Relaxed point defects in SiYbN2 (I-42d)

Each is one defect in a periodic cell, named by the atoms that it adds and removes. Nearby atoms may have rearranged, and its site needn't be the most stable one. Unless it was free, the lattice is the bulk crystal's, which may come from another functional.

One N vacancy (N31Si16Yb16, net moment 1 μB), relaxed in r2SCAN:
63
Lattice="5.2327 5.2327 -7.0216 5.2327 5.2327 7.0216 5.2327 -5.2327 7.0216" pbc="T T T"
Si 5.225 5.15 -6.774
N 6.512 3.374 -4.394
N 7.059 6.54 -2.643
Yb 5.246 2.591 -1.828
Si 7.853 5.203 -1.8
N 9.224 6.004 -1.041
N 6.556 4.454 -0.887
N 9.144 0.718 -0.753
N 3.919 0.81 -0.835
Yb 7.783 7.75 -0.214
Si 5.235 0.019 0.005
Si 5.256 5.22 0.002
Si 10.44 5.294 -0.004
Yb 7.9 2.683 0.134
N 9.615 8.846 0.661
N 6.04 1.308 0.878
N 4.475 3.914 0.877
N 9.615 4.235 1.094
Si 10.458 2.699 1.508
Yb 7.9 -0.067 1.621
Yb 2.574 -0.033 1.683
Si 5.235 2.597 1.751
Si 10.44 7.788 1.759
Yb 7.783 5.332 1.97
N 9.144 1.899 2.508
N 11.85 3.314 2.481
N 6.556 -1.838 2.643
N 3.919 1.806 2.59
N 6.518 3.389 2.646
N 9.224 7.078 2.796
Yb 10.449 0.062 3.427
Yb 10.501 5.124 3.39
Si 2.626 2.587 3.47
Si 7.858 2.625 3.484
Si 7.853 -2.587 3.555
Yb 5.246 0.025 3.583
N 12.345 6.493 4.346
N 3.388 -1.346 4.366
N 8.621 -1.271 4.411
N 7.112 1.356 4.431
N 8.606 3.957 4.38
N 7.059 6.542 4.398
Si 7.844 0.021 5.295
Yb 10.407 2.617 5.274
Si 13.091 5.224 5.293
Si 7.859 5.262 5.307
Yb 5.217 -2.678 5.35
Yb 5.268 2.725 5.387
N 6.512 -0.758 6.15
N 11.75 4.46 6.131
N 9.149 0.769 6.199
N 6.617 4.535 6.296
Yb 7.807 -2.583 7.094
Yb 7.869 2.609 7.068
N 6.033 1.308 7.899
N 11.249 1.308 7.899
N 9.708 3.935 7.9
Yb 7.869 0.008 8.731
Si 10.488 2.629 8.775
N 9.149 1.848 9.6
Yb 10.407 0 10.524
Si 7.844 2.595 10.504
N 8.606 -1.341 11.419
